Relaxed structures: P63/mcm Y5Ge3(10-10) on Fm-3m TiN(100)

2 cells of Y5Ge3(10-10) on 12 of TiN(100), with [1-210] along [010]; the film is strained by −0.1% and −1.0% in the plane and +0.4% along its normal. The learned potential PET-MAD placed the film on the substrate, for up to three pairs of terminations. DFT then relaxed up to 6 Å on each side of the interface, with the rest of the substrate held and the rest of the film rigid, and the same atoms of each slab alone.

The interface (24 Ge, 72 N, 72 Ti and 40 Y atoms), relaxed in r2SCAN+rVV10:
208
Lattice="-5.9858 5.9858 0 -8.9787 -8.9787 0 0 0 40.32" pbc="T T F"
N -8.977 -5.986 7.271
N -11.97 -2.993 7.271
N -8.977 -2.993 7.271
N -5.984 -2.993 7.271
N -11.97 0 7.271
N -8.977 0 7.271
N -5.984 0 7.271
N -2.992 0 7.271
N -8.977 2.992 7.271
N -5.984 2.992 7.271
N -2.991 2.993 7.271
N -5.984 5.985 7.271
Ti -10.475 -4.492 7.454
Ti -7.482 -4.492 7.454
Ti -13.468 -1.499 7.454
Ti -10.475 -1.499 7.454
Ti -7.482 -1.499 7.454
Ti -4.489 -1.499 7.454
Ti -10.475 1.494 7.454
Ti -7.482 1.494 7.454
Ti -4.489 1.494 7.454
Ti -1.496 1.494 7.454
Ti -7.482 4.487 7.454
Ti -4.489 4.487 7.454
N -10.475 -4.491 9.435
N -7.482 -4.491 9.435
N -13.468 -1.498 9.435
N -10.475 -1.498 9.435
N -7.482 -1.498 9.435
N -4.49 -1.498 9.435
N -10.475 1.495 9.435
N -7.482 1.495 9.435
N -4.49 1.495 9.435
N -1.497 1.495 9.435
N -7.483 4.488 9.435
N -4.49 4.488 9.435
Ti -8.981 -5.988 9.455
Ti -5.988 -5.988 9.455
Ti -11.974 -2.995 9.455
Ti -8.981 -2.995 9.455
Ti -5.988 -2.995 9.455
Ti -2.995 -2.995 9.455
Ti -8.981 -0.002 9.455
Ti -5.988 -0.002 9.455
Ti -2.995 -0.002 9.455
Ti -0.002 -0.002 9.455
Ti -5.988 2.991 9.455
Ti -2.995 2.991 9.455
Ti -7.485 -7.482 11.535
Ti -10.478 -4.49 11.535
Ti -7.485 -4.49 11.535
Ti -4.492 -4.49 11.535
Ti -10.478 -1.497 11.535
Ti -7.485 -1.497 11.535
Ti -4.492 -1.497 11.535
Ti -1.499 -1.497 11.535
Ti -7.485 1.496 11.535
Ti -4.492 1.496 11.535
Ti -1.499 1.496 11.535
Ti -4.492 4.489 11.535
N -8.979 -5.987 11.565
N -5.986 -5.987 11.565
N -11.972 -2.994 11.565
N -8.979 -2.994 11.565
N -5.986 -2.994 11.565
N -2.993 -2.994 11.565
N -8.979 -0.001 11.565
N -5.986 -0.001 11.565
N -2.993 -0.001 11.565
N 0 -0.001 11.565
N -5.986 2.992 11.565
N -2.993 2.992 11.565
N -13.464 -4.484 13.648
N -7.489 -1.504 13.645
N -4.49 -1.5 13.643
N -1.501 -1.494 13.645
N -7.488 1.498 13.606
N -4.487 1.494 13.608
Ti -8.974 -8.974 13.694
N -10.473 -7.483 13.654
Ti -11.964 -5.983 13.692
Ti -8.973 -5.989 13.692
Ti -5.993 -5.987 13.692
N -10.473 -4.485 13.67
N -7.485 -4.492 13.651
N -4.494 -4.493 13.651
Ti -11.978 -2.989 13.717
Ti -8.976 -3.002 13.714
Ti -5.995 -2.999 13.689
N -13.467 -1.498 13.657
N -10.48 -1.505 13.67
Ti -8.988 -0.008 13.691
Ti -5.993 -0.005 13.659
Ti -2.995 0.003 13.684
Ti -8.981 2.987 13.681
Ti -5.981 2.998 13.661
N -5.989 0.001 15.693
Ti -7.521 1.492 15.68
Ti -4.458 1.505 15.684
N -5.99 2.995 15.698
N -11.969 -5.979 15.787
N -8.985 -5.99 15.797
Ti -13.461 -4.49 15.787
Ti -10.486 -4.478 15.843
Ti -7.493 -4.503 15.78
N -11.969 -2.993 15.838
N -8.98 -2.997 15.828
N -5.988 -2.994 15.777
N -3.004 -2.988 15.78
Ti -13.456 -1.492 15.792
Ti -10.464 -1.512 15.843
Ti -7.494 -1.497 15.778
Ti -4.476 -1.512 15.755
Ti -1.518 -1.479 15.761
N -11.965 -0.003 15.796
N -8.984 -0.009 15.783
N -2.99 -0.003 15.783
Ti -10.476 1.494 15.781
Ti -1.498 1.492 15.787
N -5.986 5.983 15.787
Ti -5.935 0.074 17.617
Ti -6.054 2.923 17.627
Ti -8.981 -6.022 17.825
Ti -5.974 -5.955 17.826
Ti -5.987 -2.971 17.76
Ti -3.052 0.014 17.806
Ti -8.925 0.078 17.79
N -7.457 1.492 17.801
N -4.527 1.506 17.809
Ti -3.039 2.913 17.79
Ti -8.942 2.975 17.794
Ti -5.991 5.959 17.775
Ti -12.056 -2.963 17.9
Ti -8.879 -3.031 17.888
N -7.499 -7.458 18.009
N -10.487 -4.506 17.983
N -7.455 -4.515 17.977
N -4.487 -4.448 18.001
N -10.449 -1.49 17.985
N -7.428 -1.447 17.964
N -1.506 1.451 18.008
N -4.545 4.439 17.967
N -4.498 -1.452 18.087
N -7.499 4.446 18.093
Y -6.587 -0.914 20.189
Y -5.267 3.88 20.192
Y -10.599 -4.701 20.281
Y -10.243 -1.315 20.283
Y -4.93 -4.103 20.445
Y -1.099 1.075 20.451
Y -7.453 -6.124 20.592
Y -2.928 -1.557 20.653
Ge -8.2 1.4 21.022
Ge -3.811 1.427 21.024
Ge -8.216 -3.125 21.16
Ge -12.631 -2.96 21.214
Ge -5.229 -1.525 22.736
Ge -6.674 4.429 22.737
Ge -9.735 -6.004 22.802
Ge -11.159 -0.075 22.805
Y -5.993 1.462 22.975
Y -8.227 -0.792 23.232
Y -3.671 3.643 23.224
Y -10.457 -3.038 23.336
Y -7.079 -4.181 23.756
Y -13.864 -1.952 23.776
Y -2.615 0.298 23.792
Y -9.35 2.553 23.793
Y -10.037 -5.712 25.633
Ge -12.221 -3.533 25.633
Ge -8.692 -2.573 25.633
Y -5.548 -1.223 25.633
Y -10.876 -0.394 25.633
Ge -7.731 0.956 25.633
Ge -4.202 1.917 25.633
Y -6.387 4.095 25.633
Y -7.07 -4.197 27.423
Y -13.846 -1.911 27.424
Y -2.58 0.293 27.423
Y -9.356 2.578 27.424
Y -10.457 -3.054 28.09
Y -8.211 -0.81 28.088
Y -5.968 1.435 28.09
Y -3.722 3.68 28.088
Ge -9.769 -5.986 28.505
Ge -5.28 -1.496 28.505
Ge -11.14 -0.122 28.503
Ge -6.651 4.368 28.503
Ge -8.163 -3.096 30.202
Ge -12.738 -3.014 30.206
Ge -3.674 1.394 30.202
Ge -8.248 1.476 30.206
Y -7.462 -6.049 30.481
Y -5.213 -3.808 30.496
Y -2.973 -1.559 30.481
Y -0.724 0.682 30.496
Y -10.848 -4.911 31.198
Y -10.061 -1.202 31.2
Y -6.358 -0.421 31.198
Y -5.571 3.288 31.2
Ge -9.289 -6.459 32.848
Ge -4.8 -1.97 32.848
Ge -11.623 0.344 32.853
Ge -7.133 4.833 32.853
Y -7.643 -3.638 33.059
Y -13.269 -2.47 33.063
Y -3.154 0.851 33.059
Y -8.779 2.019 33.063

The strained slab of P63/mcm Y5Ge3(10-10) alone (24 Ge and 40 Y atoms), relaxed in r2SCAN+rVV10:
64
Lattice="-5.9858 5.9858 0 -8.9787 -8.9787 0 0 0 25.92" pbc="T T F"
Y -10.737 -4.943 6.518
Y -10.101 -1.091 6.518
Y -6.248 -0.454 6.518
Y -5.612 3.398 6.518
Y -5.254 -3.775 7.042
Y -0.764 0.714 7.042
Y -7.436 -6.082 7.055
Y -2.946 -1.593 7.053
Ge -12.73 -3.061 7.298
Ge -8.217 -3.082 7.298
Ge -8.241 1.429 7.298
Ge -3.728 1.407 7.298
Ge -9.739 -5.99 9.104
Ge -5.249 -1.5 9.104
Ge -11.144 -0.088 9.104
Ge -6.655 4.401 9.104
Y -10.47 -3.035 9.477
Y -8.193 -0.823 9.481
Y -5.981 1.454 9.477
Y -3.703 3.666 9.481
Y -7.093 -4.193 10.132
Y -13.845 -1.94 10.132
Y -2.604 0.296 10.131
Y -9.355 2.55 10.132
Y -10.039 -5.715 11.955
Ge -12.223 -3.536 11.955
Ge -8.694 -2.575 11.954
Y -5.55 -1.226 11.955
Y -10.878 -0.397 11.954
Ge -7.734 0.954 11.955
Ge -4.205 1.914 11.954
Y -6.389 4.093 11.954
Y -7.072 -4.199 13.745
Y -13.848 -1.914 13.746
Y -2.582 0.29 13.745
Y -9.358 2.576 13.746
Y -10.459 -3.057 14.412
Y -8.213 -0.812 14.41
Y -5.97 1.432 14.412
Y -3.724 3.677 14.41
Ge -9.771 -5.988 14.827
Ge -5.282 -1.499 14.827
Ge -11.142 -0.124 14.825
Ge -6.653 4.365 14.825
Ge -8.165 -3.098 16.524
Ge -12.74 -3.016 16.528
Ge -3.676 1.391 16.524
Ge -8.25 1.473 16.528
Y -7.465 -6.051 16.802
Y -5.215 -3.81 16.818
Y -2.975 -1.562 16.802
Y -0.726 0.679 16.818
Y -10.85 -4.913 17.52
Y -10.063 -1.204 17.522
Y -6.36 -0.424 17.52
Y -5.573 3.285 17.522
Ge -9.291 -6.462 19.17
Ge -4.802 -1.973 19.17
Ge -11.625 0.341 19.175
Ge -7.135 4.83 19.175
Y -7.646 -3.641 19.381
Y -13.271 -2.473 19.385
Y -3.156 0.849 19.381
Y -8.781 2.016 19.385

The interface (24 Ge, 72 N, 72 Ti and 40 Y atoms), relaxed in r2SCAN+rVV10:
208
Lattice="-5.9858 5.9858 0 -8.9787 -8.9787 0 0 0 40.32" pbc="T T F"
N -8.977 -5.986 7.155
N -11.97 -2.993 7.155
N -8.977 -2.993 7.155
N -5.984 -2.993 7.155
N -11.97 0 7.155
N -8.977 0 7.155
N -5.984 0 7.155
N -2.992 0 7.155
N -8.977 2.992 7.155
N -5.984 2.992 7.155
N -2.991 2.993 7.155
N -5.984 5.985 7.155
Ti -10.475 -4.492 7.337
Ti -7.482 -4.492 7.337
Ti -13.468 -1.499 7.337
Ti -10.475 -1.499 7.337
Ti -7.482 -1.499 7.337
Ti -4.489 -1.499 7.337
Ti -10.475 1.494 7.337
Ti -7.482 1.494 7.337
Ti -4.489 1.494 7.337
Ti -1.496 1.494 7.337
Ti -7.482 4.487 7.337
Ti -4.489 4.487 7.337
Ti -8.981 -5.988 9.338
Ti -5.988 -5.988 9.338
N -10.475 -4.491 9.318
N -7.482 -4.491 9.318
Ti -11.974 -2.995 9.338
Ti -8.981 -2.995 9.338
Ti -5.988 -2.995 9.338
Ti -2.995 -2.995 9.338
N -13.468 -1.498 9.318
N -10.475 -1.498 9.318
N -7.482 -1.498 9.318
N -4.49 -1.498 9.318
Ti -8.981 -0.002 9.338
Ti -5.988 -0.002 9.338
Ti -2.995 -0.002 9.338
Ti -0.002 -0.002 9.338
N -10.475 1.495 9.318
N -7.482 1.495 9.318
N -4.49 1.495 9.318
N -1.497 1.495 9.318
Ti -5.988 2.991 9.338
Ti -2.995 2.991 9.338
N -7.483 4.488 9.318
N -4.49 4.488 9.318
Ti -7.485 -7.482 11.418
N -8.979 -5.987 11.448
N -5.986 -5.987 11.448
Ti -10.478 -4.49 11.418
Ti -7.485 -4.49 11.418
Ti -4.492 -4.49 11.418
N -11.972 -2.994 11.448
N -8.979 -2.994 11.448
N -5.986 -2.994 11.448
N -2.993 -2.994 11.448
Ti -10.478 -1.497 11.418
Ti -7.485 -1.497 11.418
Ti -4.492 -1.497 11.418
Ti -1.499 -1.497 11.418
N -8.979 -0.001 11.448
N -5.986 -0.001 11.448
N -2.993 -0.001 11.448
N 0 -0.001 11.448
Ti -7.485 1.496 11.418
Ti -4.492 1.496 11.418
Ti -1.499 1.496 11.418
N -5.986 2.992 11.448
N -2.993 2.992 11.448
Ti -4.492 4.489 11.418
N -10.473 -4.495 13.495
N -7.481 -4.491 13.524
N -4.491 -4.49 13.523
N -13.469 -1.498 13.54
N -10.475 -1.497 13.517
N -7.483 -1.491 13.544
N -4.498 -1.49 13.525
N -1.498 -1.497 13.522
N -4.497 1.495 13.545
N -1.497 1.492 13.524
N -4.491 4.487 13.517
Ti -8.981 -5.986 13.573
Ti -5.993 -5.978 13.58
Ti -11.968 -3 13.558
Ti -8.972 -3 13.564
Ti -5.988 -2.99 13.573
Ti -2.998 -2.99 13.565
Ti -8.978 0.001 13.579
Ti -5.991 0.002 13.575
Ti -2.999 -0.001 13.573
Ti -0.011 0.004 13.58
N -7.484 1.495 13.553
Ti -5.99 2.989 13.579
Ti -2.989 2.983 13.565
Ti -10.469 -4.5 15.577
Ti -7.468 -4.498 15.642
N -11.971 -2.996 15.628
N -8.972 -2.991 15.635
N -3.002 -2.987 15.629
Ti -10.486 -1.474 15.628
Ti -4.54 -1.449 15.626
Ti -10.467 1.474 15.632
Ti -1.491 1.481 15.641
N -2.998 2.984 15.636
Ti -7.463 4.478 15.631
Ti -4.515 4.496 15.629
N -8.979 -8.974 15.692
N -8.967 -6 15.696
N -5.993 -5.989 15.693
N -5.989 -2.989 15.676
Ti -13.459 -1.508 15.701
Ti -7.485 -1.474 15.712
N -8.976 0.002 15.699
N -6.001 0.012 15.737
N -3 0.001 15.676
Ti -7.464 1.475 15.721
Ti -4.515 1.498 15.713
N -5.991 2.988 15.699
Ti -11.905 -5.925 17.608
N -10.449 -4.517 17.65
Ti -11.908 -3.061 17.641
Ti -9.042 -3.061 17.605
Ti -3.051 -2.937 17.573
Ti -8.985 -5.982 17.73
Ti -5.964 -5.938 17.728
N -13.433 -4.476 17.695
Ti -5.925 -3.011 17.684
N -10.492 -1.537 17.695
N -4.497 -1.492 17.743
Ti -2.979 -0.062 17.684
Ti -0.052 -0.024 17.726
N -7.489 -4.477 17.83
N -4.495 -4.466 17.76
N -1.523 -1.493 17.758
Ti -9.058 -0.052 17.783
N -1.511 1.5 17.829
Ti -5.94 3.069 17.785
N -13.442 -1.527 17.922
N -7.508 -1.538 17.899
Ti -6.013 0.022 17.928
N -7.537 1.547 17.892
N -4.452 1.52 17.901
Y -7.715 -2.239 20.2
Y -13.057 -1.922 20.231
Y -3.756 1.725 20.203
Y -8.169 2.166 20.213
Ge -10.977 -4.025 20.334
Ge -9.905 -0.398 20.48
Ge -5.601 3.908 20.482
Ge -6.243 0.247 20.663
Y -9.354 -5.632 22.069
Y -5.571 -4.887 22.099
Y -1.118 -0.431 22.099
Y -4.681 -1.321 22.171
Y -12.695 -4.558 22.733
Y -10.417 -2.294 22.719
Y -8.162 -0.077 22.915
Y -5.924 2.159 22.915
Ge -7.471 -3.027 23.138
Ge -13.406 -1.571 23.126
Ge -2.973 1.471 23.14
Ge -8.838 2.838 23.202
Ge -10.376 -4.604 24.769
Ge -5.85 -0.152 24.83
Ge -10.507 -0.04 24.799
Ge -5.967 4.502 24.801
Y -9.669 -7.555 25.224
Y -7.426 -5.31 25.225
Y -5.18 -3.066 25.224
Y -2.936 -0.821 25.225
Y -12.268 -2.711 25.89
Y -8.568 -1.923 25.891
Y -7.778 1.778 25.89
Y -4.079 2.566 25.891
Ge -7.904 -7.073 27.68
Y -10.089 -4.894 27.68
Ge -6.944 -3.544 27.681
Ge -3.415 -2.584 27.68
Y -5.599 -0.405 27.68
Y -10.746 0.262 27.681
Ge -2.455 0.945 27.681
Y -6.257 4.752 27.681
Y -12.267 -2.714 29.457
Y -8.574 -1.92 29.457
Y -7.777 1.775 29.457
Y -4.085 2.569 29.457
Y -9.67 -7.554 30.128
Y -7.42 -5.311 30.127
Y -5.18 -3.064 30.128
Y -2.931 -0.822 30.127
Ge -10.36 -4.611 30.546
Ge -5.871 -0.121 30.546
Ge -10.465 -0.016 30.546
Ge -5.976 4.473 30.546
Ge -7.452 -3.043 32.281
Ge -13.38 -1.599 32.277
Ge -2.963 1.447 32.281
Ge -8.89 2.89 32.277
Y -12.656 -4.567 32.514
Y -10.422 -2.313 32.52
Y -8.167 -0.078 32.514
Y -5.933 2.177 32.52
Y -9.323 -5.639 33.094
Y -5.507 -4.966 33.098
Y -4.834 -1.149 33.094
Y -1.018 -0.477 33.098

The strained slab of P63/mcm Y5Ge3(10-10) alone (24 Ge and 40 Y atoms), relaxed in r2SCAN+rVV10:
64
Lattice="-5.9858 5.9858 0 -8.9787 -8.9787 0 0 0 25.92" pbc="T T F"
Y -7.933 -2.44 6.511
Y -12.816 -2.299 6.511
Y -3.448 2.061 6.51
Y -8.322 2.179 6.51
Ge -10.783 -4.222 6.756
Ge -9.964 -0.517 6.757
Ge -6.287 0.266 6.754
Ge -5.482 3.976 6.756
Y -9.246 -5.75 8.444
Y -5.515 -4.974 8.444
Y -4.757 -1.261 8.449
Y -1.027 -0.485 8.45
Y -12.619 -4.614 9.138
Y -10.373 -2.37 9.082
Y -8.13 -0.122 9.137
Y -5.884 2.12 9.09
Ge -7.417 -3.069 9.374
Ge -13.329 -1.668 9.375
Ge -2.93 1.421 9.376
Ge -8.838 2.821 9.376
Ge -10.309 -4.66 11.104
Ge -5.822 -0.173 11.106
Ge -10.44 -0.078 11.105
Ge -5.948 4.414 11.106
Y -9.626 -7.606 11.515
Y -7.382 -5.361 11.516
Y -5.136 -3.117 11.515
Y -2.893 -0.872 11.516
Y -12.224 -2.762 12.181
Y -8.524 -1.974 12.181
Y -7.735 1.727 12.181
Y -4.035 2.515 12.181
Ge -7.861 -7.124 13.971
Y -10.045 -4.945 13.971
Ge -6.901 -3.595 13.972
Ge -3.371 -2.635 13.971
Y -5.556 -0.456 13.971
Y -10.702 0.211 13.972
Ge -2.411 0.894 13.972
Y -6.213 4.701 13.972
Y -12.223 -2.765 15.748
Y -8.53 -1.971 15.748
Y -7.734 1.724 15.748
Y -4.041 2.518 15.748
Y -9.626 -7.605 16.419
Y -7.376 -5.362 16.418
Y -5.137 -3.115 16.419
Y -2.887 -0.873 16.418
Ge -10.316 -4.662 16.837
Ge -5.827 -0.172 16.837
Ge -10.421 -0.067 16.837
Ge -5.932 4.422 16.837
Ge -7.408 -3.094 18.572
Ge -13.336 -1.65 18.568
Ge -2.919 1.396 18.572
Ge -8.847 2.839 18.568
Y -12.612 -4.618 18.805
Y -10.378 -2.364 18.81
Y -8.123 -0.129 18.805
Y -5.889 2.126 18.81
Y -9.279 -5.69 19.385
Y -5.464 -5.017 19.389
Y -4.79 -1.2 19.385
Y -0.974 -0.528 19.389

The interface (24 Ge, 72 N, 72 Ti and 40 Y atoms), relaxed in r2SCAN+rVV10:
208
Lattice="-5.9858 5.9858 0 -8.9787 -8.9787 0 0 0 40.32" pbc="T T F"
N -8.977 -5.986 7.194
N -11.97 -2.993 7.194
N -8.977 -2.993 7.194
N -5.984 -2.993 7.194
N -11.97 0 7.194
N -8.977 0 7.194
N -5.984 0 7.194
N -2.992 0 7.194
N -8.977 2.992 7.194
N -5.984 2.992 7.194
N -2.991 2.993 7.194
N -5.984 5.985 7.194
Ti -10.475 -4.492 7.377
Ti -7.482 -4.492 7.377
Ti -13.468 -1.499 7.377
Ti -10.475 -1.499 7.377
Ti -7.482 -1.499 7.377
Ti -4.489 -1.499 7.377
Ti -10.475 1.494 7.377
Ti -7.482 1.494 7.377
Ti -4.489 1.494 7.377
Ti -1.496 1.494 7.377
Ti -7.482 4.487 7.377
Ti -4.489 4.487 7.377
Ti -8.981 -5.988 9.378
Ti -5.988 -5.988 9.378
N -10.475 -4.491 9.358
N -7.482 -4.491 9.358
Ti -11.974 -2.995 9.378
Ti -8.981 -2.995 9.378
Ti -5.988 -2.995 9.378
Ti -2.995 -2.995 9.378
N -13.468 -1.498 9.358
N -10.475 -1.498 9.358
N -7.482 -1.498 9.358
N -4.49 -1.498 9.358
Ti -8.981 -0.002 9.378
Ti -5.988 -0.002 9.378
Ti -2.995 -0.002 9.378
Ti -0.002 -0.002 9.378
N -10.475 1.495 9.358
N -7.482 1.495 9.358
N -4.49 1.495 9.358
N -1.497 1.495 9.358
Ti -5.988 2.991 9.378
Ti -2.995 2.991 9.378
N -7.483 4.488 9.358
N -4.49 4.488 9.358
Ti -7.485 -7.482 11.458
N -8.979 -5.987 11.488
N -5.986 -5.987 11.488
Ti -10.478 -4.49 11.458
Ti -7.485 -4.49 11.458
Ti -4.492 -4.49 11.458
N -11.972 -2.994 11.488
N -8.979 -2.994 11.488
N -5.986 -2.994 11.488
N -2.993 -2.994 11.488
Ti -10.478 -1.497 11.458
Ti -7.485 -1.497 11.458
Ti -4.492 -1.497 11.458
Ti -1.499 -1.497 11.458
N -8.979 -0.001 11.488
N -5.986 -0.001 11.488
N -2.993 -0.001 11.488
N 0 -0.001 11.488
Ti -7.485 1.496 11.458
Ti -4.492 1.496 11.458
Ti -1.499 1.496 11.458
N -5.986 2.992 11.488
N -2.993 2.992 11.488
Ti -4.492 4.489 11.458
N -7.483 -1.499 13.54
N -7.483 1.498 13.543
N -10.479 -7.476 13.583
Ti -8.986 -5.983 13.621
N -10.482 -4.491 13.592
N -7.485 -4.495 13.576
N -4.491 -4.491 13.566
Ti -11.977 -2.998 13.615
Ti -8.988 -2.996 13.609
Ti -5.993 -2.997 13.602
N -13.472 -1.504 13.579
N -10.48 -1.506 13.561
N -4.49 -1.496 13.571
N -1.499 -1.492 13.581
Ti -11.971 -0.018 13.612
Ti -8.98 0.001 13.59
Ti -5.985 0 13.592
Ti -3 0.017 13.617
N -4.488 1.505 13.567
Ti -8.974 2.996 13.606
Ti -5.981 2.993 13.615
Ti -2.994 2.993 13.618
N -4.49 4.489 13.595
Ti -5.988 5.981 13.623
Ti -7.479 -1.523 15.624
Ti -7.486 1.523 15.635
Ti -10.467 -7.47 15.73
Ti -7.502 -7.492 15.723
N -8.98 -5.979 15.729
Ti -10.485 -4.476 15.739
Ti -7.466 -4.513 15.722
Ti -4.513 -4.473 15.689
N -11.979 -3.003 15.744
N -8.978 -3.002 15.715
N -5.983 -3.002 15.685
N -2.999 -2.989 15.693
Ti -10.485 -1.512 15.674
Ti -4.469 -1.521 15.702
Ti -1.518 -1.475 15.734
N -11.97 -0.01 15.707
N -8.986 0 15.678
N -5.984 -0.003 15.685
N -3.001 0.009 15.719
N -0.008 -0.005 15.732
Ti -4.494 1.51 15.685
N -5.992 3.002 15.731
Ti -4.487 4.478 15.749
N -11.974 -5.976 15.75
Ti -6.028 -2.967 17.724
N -7.485 -1.471 17.678
Ti -11.897 -0.108 17.742
Ti -8.941 0.018 17.661
Ti -6.028 -0.034 17.678
N -7.484 1.457 17.693
Ti -8.946 2.955 17.741
N -10.42 -7.477 17.846
N -7.547 -7.479 17.824
Ti -8.973 -5.913 17.762
Ti -8.956 -2.92 17.761
N -10.414 -1.48 17.756
Ti -3.09 0.097 17.753
N -4.56 1.476 17.782
Ti -6.021 2.921 17.781
Ti -5.995 5.939 17.769
Ti -11.97 -5.966 17.873
N -7.426 -4.521 17.874
N -4.489 -4.479 17.898
Ti -11.971 -2.994 17.856
N -4.502 -1.536 17.898
N -1.556 -1.457 17.881
N -10.456 -4.45 17.986
N -4.513 4.469 17.997
Ge -7.297 -2.068 20.184
Ge -7.788 2.184 20.23
Y -6.968 -4.896 20.347
Ge -11.951 -1.849 20.296
Ge -3.001 2.019 20.327
Y -1.958 -0.975 20.353
Y -8.99 -7.421 20.463
Y -4.515 -2.802 20.479
Y -10.248 -4.201 20.646
Y -4.681 4.357 20.623
Y -9.44 -0.375 21.176
Y -5.525 0.608 21.15
Ge -8.551 -5.578 22.902
Ge -4.996 -4.655 22.946
Ge -0.425 -0.237 22.907
Y -7.155 -2.485 23.007
Y -12.341 -1.777 22.991
Ge -3.994 -1.118 22.954
Y -2.618 1.948 23.004
Y -7.834 2.666 23.014
Y -10.116 -3.987 24.684
Y -4.858 4.163 24.686
Y -9.354 -0.282 24.757
Y -5.626 0.464 24.755
Y -8.983 -7.392 25.405
Y -6.739 -5.147 25.407
Y -4.494 -2.902 25.405
Y -2.25 -0.658 25.407
Ge -7.434 -2.207 25.84
Ge -12.03 -2.1 25.842
Ge -2.945 2.283 25.84
Ge -7.54 2.389 25.842
Ge -9.039 -5.096 27.425
Ge -4.549 -0.607 27.425
Ge -10.425 0.788 27.424
Ge -5.936 5.277 27.424
Y -11.978 -4.399 27.859
Y -9.732 -2.155 27.858
Y -7.489 0.09 27.859
Y -5.243 2.335 27.858
Y -7.143 -6.993 28.527
Y -6.341 -3.305 28.528
Y -2.654 -2.503 28.527
Y -1.852 1.184 28.528
Y -9.318 -4.816 30.289
Ge -11.535 -2.59 30.307
Ge -7.931 -1.715 30.308
Y -4.829 -0.326 30.289
Y -10.152 0.505 30.289
Ge -7.046 1.899 30.307
Ge -3.441 2.775 30.308
Y -5.663 4.994 30.289
Y -7.183 -6.969 32.287
Y -6.319 -3.342 32.279
Y -2.694 -2.479 32.287
Y -1.83 1.148 32.279
Y -11.975 -4.399 32.706
Y -9.736 -2.15 32.72
Y -7.486 0.091 32.706
Y -5.247 2.339 32.72
Ge -9.139 -4.982 33.1
Ge -4.649 -0.493 33.1
Ge -10.317 0.685 33.103
Ge -5.828 5.175 33.103

The strained slab of P63/mcm Y5Ge3(10-10) alone (24 Ge and 40 Y atoms), relaxed in r2SCAN+rVV10:
64
Lattice="-5.9858 5.9858 0 -8.9787 -8.9787 0 0 0 26.88" pbc="T T F"
Ge -7.429 -2.414 6.948
Ge -12.257 -2.073 6.949
Ge -2.939 2.077 6.949
Ge -7.768 2.416 6.949
Y -9.068 -7.348 7.392
Y -6.718 -5.209 7.395
Y -4.579 -2.859 7.39
Y -2.228 -0.72 7.395
Y -10.091 -3.889 7.798
Y -9.243 -0.246 7.799
Y -5.601 0.601 7.798
Y -4.755 4.244 7.799
Ge -8.535 -5.593 9.782
Ge -4.963 -4.676 9.781
Y -7.192 -2.465 9.765
Y -12.31 -1.837 9.767
Ge -4.046 -1.104 9.781
Ge -0.474 -0.186 9.781
Y -2.704 2.024 9.766
Y -7.821 2.652 9.766
Y -10.146 -4.014 11.532
Y -9.369 -0.301 11.531
Y -5.657 0.476 11.532
Y -4.88 4.189 11.531
Y -9.003 -7.39 12.213
Y -6.76 -5.145 12.214
Y -4.514 -2.901 12.213
Y -2.27 -0.656 12.214
Ge -7.454 -2.205 12.647
Ge -12.05 -2.098 12.65
Ge -2.965 2.284 12.647
Ge -7.56 2.391 12.65
Ge -9.059 -5.095 14.233
Ge -4.569 -0.605 14.233
Ge -10.445 0.789 14.232
Ge -5.956 5.279 14.232
Y -11.998 -4.397 14.667
Y -9.752 -2.153 14.666
Y -7.509 0.092 14.667
Y -5.263 2.337 14.666
Y -7.163 -6.991 15.335
Y -6.361 -3.304 15.335
Y -2.674 -2.502 15.335
Y -1.872 1.186 15.335
Y -9.338 -4.814 17.096
Ge -11.555 -2.589 17.114
Ge -7.951 -1.713 17.116
Y -4.849 -0.325 17.096
Y -10.172 0.506 17.096
Ge -7.066 1.901 17.114
Ge -3.461 2.776 17.116
Y -5.683 4.996 17.096
Y -7.203 -6.967 19.094
Y -6.339 -3.34 19.086
Y -2.714 -2.478 19.094
Y -1.85 1.149 19.086
Y -11.995 -4.397 19.514
Y -9.756 -2.149 19.527
Y -7.506 0.092 19.514
Y -5.267 2.341 19.527
Ge -9.159 -4.981 19.908
Ge -4.669 -0.491 19.908
Ge -10.337 0.687 19.91
Ge -5.848 5.177 19.91
